Relaxed structures: Fd-3m Pd13Te3(111) on P63/mmc Mg(0001)

1 cell of Pd13Te3(111) on 9 of Mg(0001), with [01-1] along [11-20]; the film is strained by +4.6% and +4.6% in the plane and −2.8% along its normal. The learned potential PET-MAD placed the film on the substrate, for up to three pairs of terminations. DFT then relaxed up to 6 Å on each side of the interface, with the rest of the substrate held and the rest of the film rigid, and the same atoms of each slab alone.

The interface (45 Mg, 52 Pd and 12 Te atoms), relaxed in r2SCAN+rVV10:
109
Lattice="9.4253 0 0 -4.7126 8.1625 0 0 0 38.4" pbc="T T F"
Mg 1.571 0.907 6.563
Mg 4.713 0.907 6.563
Mg 7.855 0.907 6.563
Mg 0 3.628 6.563
Mg 3.142 3.628 6.563
Mg 6.284 3.628 6.563
Mg -1.571 6.349 6.563
Mg 1.571 6.349 6.563
Mg 4.713 6.349 6.563
Mg 0.001 1.813 9.18
Mg 3.143 1.813 9.18
Mg 6.285 1.813 9.18
Mg -1.57 4.534 9.18
Mg 1.572 4.534 9.18
Mg 4.714 4.534 9.18
Mg -3.14 7.255 9.18
Mg 0.001 7.255 9.18
Mg 3.143 7.255 9.18
Mg 1.571 0.907 11.777
Mg 4.713 0.907 11.777
Mg 7.854 0.907 11.777
Mg 0 3.628 11.777
Mg 3.142 3.628 11.777
Mg 6.284 3.628 11.777
Mg -1.571 6.349 11.777
Mg 1.571 6.349 11.777
Mg 4.713 6.349 11.777
Mg -0.096 1.885 14.222
Mg 3.03 7.351 14.176
Mg 3.044 1.848 14.272
Mg 6.065 1.974 14.344
Mg 4.646 4.637 14.27
Mg -1.606 4.563 14.447
Mg -0.02 7.294 14.369
Mg -3.229 7.32 14.615
Mg 1.451 4.59 15.161
Pd 3.575 3.413 16.315
Mg 7.674 1.027 16.567
Mg 3.74 6.073 16.743
Mg 1.477 1.814 16.848
Mg 4.5 1.044 17.043
Mg -0.627 5.977 17.119
Mg 5.999 3.979 17.223
Pd 1.737 4.52 18.013
Mg -3.25 7.258 17.96
Mg -0.643 3.159 18.235
Mg 1.812 7.243 18.482
Pd 8.857 0.455 18.758
Pd 6.369 1.805 18.908
Pd -0.993 7.85 19.068
Pd -2.247 5.229 19.201
Pd 4.247 5.698 19.251
Pd 1.771 1.869 19.408
Te 4.236 3.059 19.929
Te 0.274 5.327 20.154
Pd -3.447 7.501 20.594
Pd -1.205 3.141 20.713
Pd 1.085 7.763 20.834
Pd 2.159 4.035 21.331
Te 8.237 0.552 21.385
Pd 3.47 1.002 21.494
Pd 5.77 4.7 21.466
Pd -1.287 6.281 21.957
Pd 6.111 1.986 22.092
Pd 3.578 6.27 22.098
Pd 0.905 1.782 22.194
Pd 3.851 3.297 23.286
Pd -1.05 3.595 23.332
Pd -3.386 7.317 23.316
Pd 1.156 7.259 23.386
Te 3.692 0.598 24.045
Pd 8.408 0.594 24.042
Te 1.336 4.68 24.043
Te 6.047 4.678 24.043
Pd 1.471 2.033 24.834
Pd 5.92 2.036 24.833
Pd 3.692 5.881 24.834
Pd -1.019 6.038 24.904
Pd -0.992 3.059 25.939
Pd -3.61 7.505 25.94
Pd 1.546 7.547 25.94
Pd 3.694 3.316 26.032
Pd 3.69 0.434 26.633
Pd 1.197 4.761 26.633
Pd 6.194 4.755 26.631
Te 8.405 0.595 26.693
Pd 1.312 1.945 27.64
Pd 6.079 1.946 27.636
Te -1.017 6.044 27.619
Pd 3.688 6.064 27.638
Te 3.691 3.322 28.514
Pd -1.012 3.484 28.62
Pd -3.245 7.314 28.626
Pd 1.195 7.328 28.626
Pd 3.682 0.886 29.206
Pd 1.586 4.549 29.213
Pd 5.809 4.529 29.208
Pd 8.407 0.608 29.301
Pd -1.026 6.046 30.334
Pd 1.271 1.935 30.487
Pd 6.099 1.921 30.484
Pd 3.698 6.121 30.485
Pd 3.686 3.332 31.072
Te -1.037 3.293 31.182
Te -3.4 7.432 31.189
Te 1.363 7.412 31.188
Pd 3.698 0.45 31.738
Pd 1.179 4.758 31.744
Pd 6.176 4.774 31.74

The strained slab of Fd-3m Pd13Te3(111) alone (52 Pd and 12 Te atoms), relaxed in r2SCAN+rVV10:
64
Lattice="9.4253 0 0 -4.7126 8.1625 0 0 0 26.88" pbc="T T F"
Pd 4.218 3.113 6.806
Pd 1.445 4.715 7.34
Pd 4.006 0.439 7.46
Pd 6.428 4.635 7.458
Pd 8.827 0.458 7.685
Pd 6.357 1.879 7.881
Pd 1.701 1.971 7.946
Pd 3.95 5.87 7.942
Te -0.805 6.013 7.882
Pd -0.771 3.341 8.641
Pd 1.528 7.319 8.639
Pd -3.143 7.363 8.69
Te 3.419 3.579 9.075
Te 7.893 0.985 9.919
Pd 3.407 0.882 9.965
Pd 1.262 4.819 9.982
Pd 5.743 4.926 9.962
Pd -1.163 6.211 10.417
Pd 0.812 1.913 10.562
Pd 5.779 2.207 10.572
Pd 3.545 6.65 10.565
Pd -1.264 3.664 11.61
Pd -3.388 7.495 11.606
Pd 0.99 7.57 11.609
Pd 3.471 3.521 11.714
Te 3.505 0.788 12.48
Pd 8.22 0.784 12.477
Te 1.148 4.87 12.478
Te 5.859 4.867 12.477
Pd 1.283 2.223 13.27
Pd 5.732 2.226 13.268
Pd 3.504 6.07 13.269
Pd -1.207 6.228 13.339
Pd -1.181 3.249 14.374
Pd -3.798 7.694 14.375
Pd 1.358 7.737 14.375
Pd 3.506 3.506 14.466
Pd 3.502 0.623 15.068
Te 8.217 0.785 15.128
Pd 6.006 4.945 15.066
Pd 1.009 4.95 15.068
Pd 1.124 2.134 16.075
Pd 5.891 2.136 16.071
Te -1.205 6.233 16.054
Pd 3.5 6.253 16.073
Te 3.503 3.512 16.948
Pd -1.2 3.673 17.055
Pd -3.433 7.504 17.061
Pd 1.007 7.518 17.061
Pd 3.494 1.076 17.641
Pd 1.398 4.739 17.648
Pd 5.621 4.718 17.643
Pd 8.219 0.798 17.736
Pd -1.214 6.236 18.768
Pd 1.083 2.124 18.922
Pd 5.911 2.11 18.919
Pd 3.51 6.311 18.92
Pd 3.498 3.522 19.507
Te -1.225 3.482 19.617
Te -3.588 7.622 19.623
Te 1.175 7.602 19.623
Pd 3.51 0.639 20.173
Pd 0.99 4.948 20.179
Pd 5.988 4.963 20.175

The interface (45 Mg, 52 Pd and 12 Te atoms), relaxed in r2SCAN+rVV10:
109
Lattice="9.4253 0 0 -4.7126 8.1625 0 0 0 38.4" pbc="T T F"
Mg 1.571 0.907 6.622
Mg 4.713 0.907 6.622
Mg 7.855 0.907 6.622
Mg 0 3.628 6.622
Mg 3.142 3.628 6.622
Mg 6.284 3.628 6.622
Mg -1.571 6.349 6.622
Mg 1.571 6.349 6.622
Mg 4.713 6.349 6.622
Mg 0.001 1.813 9.239
Mg 3.143 1.813 9.239
Mg 6.285 1.813 9.239
Mg -1.57 4.534 9.239
Mg 1.572 4.534 9.239
Mg 4.714 4.534 9.239
Mg -3.14 7.255 9.239
Mg 0.001 7.255 9.239
Mg 3.143 7.255 9.239
Mg 1.571 0.907 11.836
Mg 4.713 0.907 11.836
Mg 7.854 0.907 11.836
Mg 0 3.628 11.836
Mg 3.142 3.628 11.836
Mg 6.284 3.628 11.836
Mg -1.571 6.349 11.836
Mg 1.571 6.349 11.836
Mg 4.713 6.349 11.836
Mg 6.278 1.831 14.208
Mg 0.053 1.879 14.427
Mg 3.038 1.942 14.371
Mg 4.649 4.556 14.387
Mg 0.068 7.148 14.399
Mg 3.125 7.202 14.359
Mg -1.437 4.536 14.472
Mg -3.116 7.272 14.526
Mg 1.757 4.65 15.971
Mg 4.661 0.941 16.545
Mg 7.702 0.938 16.626
Mg 6.262 3.566 16.71
Mg 4.47 6.298 17.049
Mg 1.534 0.881 17.216
Mg -1.766 6.292 17.341
Mg -0.29 3.349 17.905
Mg 3.669 3.1 18.14
Mg 1.24 7.103 18.078
Pd 3.701 0.277 18.824
Pd 8.827 0.488 18.797
Pd 6.14 1.798 18.759
Pd 1.805 4.731 18.831
Pd 5.849 4.781 18.888
Pd 1.543 2.079 19.553
Pd -0.84 5.409 19.578
Te 3.78 6.235 19.87
Pd -3.109 7.262 20.231
Te -1.269 2.751 20.592
Pd 4.021 2.886 20.648
Pd 1.251 7.083 20.637
Pd 8.542 0.173 21.54
Te 3.803 0.315 21.495
Pd 1.053 4.156 21.477
Pd 6.285 4.436 21.517
Pd 6.069 1.504 22.035
Pd 1.585 1.375 22.182
Pd 3.631 5.293 22.174
Pd -0.977 5.978 22.239
Pd -3.531 6.802 23.176
Pd -0.893 2.643 23.25
Pd 1.545 6.797 23.338
Pd 3.752 2.842 23.378
Te 1.388 4.061 24.082
Te 6.102 4.063 24.082
Pd -0.965 8.14 24.081
Te 3.745 8.144 24.084
Pd 1.261 1.42 24.873
Pd 6.236 1.417 24.874
Pd -0.968 5.264 24.874
Pd 3.746 5.422 24.943
Pd 3.773 2.443 25.978
Pd -3.114 6.931 25.979
Pd 1.155 6.888 25.979
Pd -0.966 2.699 26.071
Pd 1.535 4.138 26.671
Pd 5.963 4.144 26.672
Pd 3.743 7.98 26.672
Te -0.967 8.141 26.733
Pd 1.401 1.341 27.684
Pd 6.093 1.339 27.685
Pd -0.97 5.434 27.684
Te 3.748 5.425 27.665
Te -0.955 2.703 28.561
Pd 3.758 2.855 28.723
Pd -3.453 6.719 28.724
Pd 1.51 6.71 28.724
Pd -0.969 8.152 29.198
Pd 8.445 0.266 29.25
Pd 1.157 3.921 29.252
Pd 6.362 3.931 29.253
Pd 3.744 5.438 30.343
Pd 1.454 1.299 30.564
Pd 6.023 1.316 30.563
Pd -0.958 5.521 30.563
Pd -0.972 2.718 31.113
Te 3.729 2.679 31.32
Te -3.29 6.801 31.321
Te 1.368 6.822 31.322
Pd 5.947 4.145 31.784
Pd 1.519 4.164 31.788
Pd 3.757 8.004 31.787
Pd -0.968 8.156 31.786

The strained slab of Fd-3m Pd13Te3(111) alone (52 Pd and 12 Te atoms), relaxed in r2SCAN+rVV10:
64
Lattice="9.4253 0 0 -4.7126 8.1625 0 0 0 25.92" pbc="T T F"
Pd 8.404 0.464 6.563
Pd 1.703 4.612 6.645
Pd 5.796 4.596 6.625
Pd 3.717 0.571 6.688
Pd -0.946 5.487 7.145
Te 3.757 6.097 7.12
Pd 1.323 1.893 7.198
Pd 6.112 1.89 7.195
Te -0.991 2.978 7.753
Pd -3.241 7.138 7.92
Pd 1.299 7.19 7.875
Pd 3.721 3.061 8.007
Pd 1.257 4.111 9.143
Pd 6.192 4.098 9.134
Te -0.977 8.131 9.064
Pd 8.455 0.133 9.159
Pd 3.72 5.453 9.579
Pd 1.631 1.288 9.776
Pd 5.836 1.289 9.775
Pd -1 5.703 9.808
Pd -0.985 2.708 10.485
Pd 3.725 2.942 10.835
Pd -3.506 6.732 10.798
Pd 1.509 6.741 10.779
Pd 3.722 0.014 11.646
Te 8.432 0.018 11.648
Te 1.362 4.097 11.646
Te 6.076 4.099 11.646
Pd 1.234 1.456 12.437
Pd 6.21 1.453 12.438
Pd -0.994 5.3 12.438
Pd 3.72 5.458 12.507
Pd 3.747 2.479 13.542
Pd 1.129 6.924 13.543
Pd -3.14 6.967 13.543
Pd -0.992 2.736 13.635
Pd 1.509 4.175 14.235
Pd 5.937 4.18 14.237
Pd 3.717 8.016 14.236
Te 3.72 0.015 14.297
Pd 1.375 1.377 15.248
Pd 6.067 1.375 15.249
Pd -0.996 5.47 15.248
Te 3.722 5.462 15.229
Te -0.981 2.74 16.125
Pd 3.732 2.891 16.287
Pd 1.484 6.746 16.289
Pd -3.479 6.755 16.288
Pd 3.718 0.026 16.762
Pd 8.419 0.302 16.814
Pd 1.131 3.957 16.816
Pd 6.337 3.967 16.817
Pd 3.718 5.474 17.907
Pd 1.428 1.335 18.128
Pd 5.997 1.352 18.127
Pd -0.984 5.557 18.127
Pd -0.998 2.754 18.677
Te 3.703 2.715 18.884
Te -3.316 6.838 18.885
Te 1.342 6.858 18.886
Pd 5.921 4.181 19.348
Pd 3.719 0.029 19.35
Pd 1.493 4.2 19.352
Pd 3.731 8.04 19.351

The interface (45 Mg, 52 Pd and 12 Te atoms), relaxed in r2SCAN+rVV10:
109
Lattice="9.4253 0 0 -4.7126 8.1625 0 0 0 40.32" pbc="T T F"
Mg 1.571 0.907 7.454
Mg 4.713 0.907 7.454
Mg 7.855 0.907 7.454
Mg 0 3.628 7.454
Mg 3.142 3.628 7.454
Mg 6.284 3.628 7.454
Mg -1.571 6.349 7.454
Mg 1.571 6.349 7.454
Mg 4.713 6.349 7.454
Mg 0.001 1.813 10.07
Mg 3.143 1.813 10.07
Mg 6.285 1.813 10.07
Mg -1.57 4.534 10.07
Mg 1.572 4.534 10.07
Mg 4.714 4.534 10.07
Mg -3.14 7.255 10.07
Mg 0.001 7.255 10.07
Mg 3.143 7.255 10.07
Mg 1.571 0.907 12.667
Mg 4.713 0.907 12.667
Mg 7.854 0.907 12.667
Mg 0 3.628 12.667
Mg 3.142 3.628 12.667
Mg 6.284 3.628 12.667
Mg -1.571 6.349 12.667
Mg 1.571 6.349 12.667
Mg 4.713 6.349 12.667
Mg -1.56 4.532 15.052
Mg -0.009 1.729 15.219
Mg 6.368 1.682 15.228
Mg 1.651 4.609 15.229
Mg 4.628 4.633 15.232
Mg -3.26 7.29 15.233
Mg 0.171 7.27 15.218
Mg 3.158 1.815 15.388
Mg 3.223 7.245 16.908
Mg 6.276 3.592 17.377
Mg -0.026 3.664 17.412
Mg -1.51 6.378 17.362
Mg 1.515 0.913 18.044
Mg 3.116 3.682 18.077
Mg 4.67 0.95 18.187
Mg 5.423 5.973 18.854
Mg 7.679 1.508 19.005
Mg 1.017 6.276 19.003
Pd 5.466 3.201 19.737
Pd -1.52 7.243 19.716
Pd 0.628 3.166 19.756
Pd 3.394 7.201 19.777
Pd 3.108 1.859 20.287
Te -1.679 4.518 20.47
Pd 5.675 0.394 20.576
Te 0.789 0.535 20.873
Te 2.844 4.618 20.872
Pd 5.41 5.645 21.539
Pd 0.451 5.747 21.537
Pd 7.974 1.914 21.578
Pd 5.414 2.73 22.479
Pd 2.676 7.264 22.526
Pd -1.673 7.399 22.46
Pd 0.992 3.036 22.57
Pd -1.737 4.455 23.112
Pd 0.479 0.013 23.32
Te 5.223 0.299 23.273
Pd 3.4 4.526 23.334
Pd 3.046 1.686 24.146
Pd 7.822 1.697 24.289
Pd 0.819 5.639 24.256
Te 5.591 5.705 24.26
Te 0.756 3.017 25.129
Pd 5.476 3.182 25.189
Pd -1.744 7.022 25.188
Pd 3.249 7.009 25.19
Pd 5.47 0.296 25.79
Pd 0.73 0.553 25.883
Pd 2.904 4.227 25.883
Pd -1.366 4.27 25.883
Pd 5.469 5.736 26.919
Pd 3.247 1.577 26.987
Pd 7.69 1.582 26.99
Pd 0.757 5.891 26.988
Pd 0.757 3.015 27.778
Te 5.467 3.019 27.78
Te -1.603 7.099 27.778
Te 3.111 7.101 27.778
Pd 0.756 0.105 28.591
Pd -1.766 4.478 28.59
Pd 3.279 4.481 28.59
Pd 5.464 0.31 28.838
Pd 2.879 1.802 29.628
Pd 8.067 1.806 29.628
Pd 0.758 5.463 29.63
Pd 5.468 5.745 29.848
Pd 5.47 2.894 30.289
Pd -1.487 7.172 30.285
Pd 2.995 7.176 30.287
Te 0.763 3.017 30.396
Pd 0.759 0.346 31.462
Pd -1.568 4.377 31.464
Pd 3.09 4.382 31.467
Te 5.468 0.314 31.657
Pd 0.764 5.916 32.249
Pd 3.252 1.599 32.253
Pd 7.691 1.589 32.251
Te 5.489 5.746 32.371
Pd 0.755 3.049 32.83
Pd 5.473 3.213 32.84
Pd -1.751 7.031 32.838
Pd 3.294 7.011 32.834

The strained slab of Fd-3m Pd13Te3(111) alone (52 Pd and 12 Te atoms), relaxed in r2SCAN+rVV10:
64
Lattice="9.4253 0 0 -4.7126 8.1625 0 0 0 25.92" pbc="T T F"
Pd -1.827 7.066 6.542
Pd 0.557 3.032 6.632
Pd 2.955 7.147 6.676
Pd 5.229 3.192 6.848
Te 0.599 0.337 7.023
Te -1.784 4.385 7.039
Te 2.844 4.462 7.09
Pd 5.25 0.316 7.323
Pd 2.85 1.704 7.838
Pd 7.761 1.705 7.921
Pd 0.488 5.675 7.863
Pd 5.214 5.865 7.909
Pd -1.884 7.037 9.106
Pd 0.683 3.042 9.212
Pd 2.56 7.333 9.23
Pd 5.413 2.395 9.296
Pd 0.444 0.21 9.633
Pd -1.875 4.274 9.639
Pd 3.234 4.406 9.663
Te 0.235 8.138 9.877
Pd 2.933 1.693 10.684
Pd 0.754 5.606 10.706
Te 5.442 5.775 10.668
Pd 7.817 1.722 10.784
Te 0.733 3.059 11.669
Pd 5.452 3.224 11.729
Pd -1.767 7.064 11.728
Pd 3.226 7.051 11.729
Pd 5.446 0.338 12.33
Pd 0.707 0.594 12.423
Pd -1.39 4.312 12.423
Pd 2.881 4.269 12.423
Pd 3.223 1.619 13.527
Pd 7.667 1.624 13.529
Pd 5.446 5.778 13.459
Pd 0.733 5.933 13.528
Pd 0.734 3.057 14.318
Te 5.444 3.061 14.32
Te -1.626 7.141 14.318
Te 3.088 7.143 14.318
Pd 0.732 0.147 15.13
Pd -1.79 4.52 15.13
Pd 3.256 4.522 15.13
Pd 5.441 0.351 15.378
Pd 2.856 1.844 16.168
Pd 8.043 1.848 16.168
Pd 0.735 5.504 16.17
Pd 5.445 5.787 16.388
Pd 5.447 2.936 16.829
Pd -1.51 7.213 16.825
Pd 2.972 7.217 16.826
Te 0.74 3.058 16.936
Pd 0.736 0.388 18.001
Pd -1.592 4.419 18.004
Pd 3.067 4.424 18.006
Te 5.445 0.355 18.196
Pd 3.229 1.641 18.793
Pd 7.668 1.631 18.791
Pd 0.741 5.958 18.789
Te 5.466 5.788 18.911
Pd 0.732 3.091 19.37
Pd 5.45 3.255 19.379
Pd -1.774 7.072 19.377
Pd 3.271 7.053 19.374
